Relaxed crystal structures

Ti5CuSb2 (I4/mcm), relaxed in r2SCAN:
{"group": "I4/mcm", "cell": {"a": 10.418, "c": 5.123}, "sites": [["Ti", "4b", 0, 0.5, 0.25], ["Ti", "16k", 0.0735, 0.2135, 0], ["Cu", "4a", 0, 0, 0.25], ["Sb", "8h", 0.1641, 0.6641, 0]]}

Ti5Tc4Cu (P4/mmm), relaxed in r2SCAN:
{"group": "P4/mmm", "cell": {"a": 3.11, "c": 15.22}, "sites": [["Ti", "1a", 0, 0, 0], ["Ti", "2g", 0, 0, 0.201], ["Ti", "2g", 0, 0, 0.397], ["Tc", "2h", 0.5, 0.5, 0.1019], ["Tc", "2h", 0.5, 0.5, 0.3067], ["Cu", "1d", 0.5, 0.5, 0.5]]}

Ti2CuIn (I4/mmm), relaxed in r2SCAN:
{"group": "I4/mmm", "cell": {"a": 4.311, "c": 14.319}, "sites": [["Ti", "4c", 0, 0.5, 0], ["Ti", "4e", 0, 0, 0.1329], ["Cu", "4d", 0, 0.5, 0.25], ["In", "4e", 0, 0, 0.3602]]}

Ti2CuIn (I4/mmm), relaxed in PBEsol:
{"group": "I4/mmm", "cell": {"a": 4.179, "c": 14.732}, "sites": [["Ti", "4c", 0, 0.5, 0], ["Ti", "4e", 0, 0, 0.1339], ["Cu", "4d", 0, 0.5, 0.25], ["In", "4e", 0, 0, 0.3613]]}
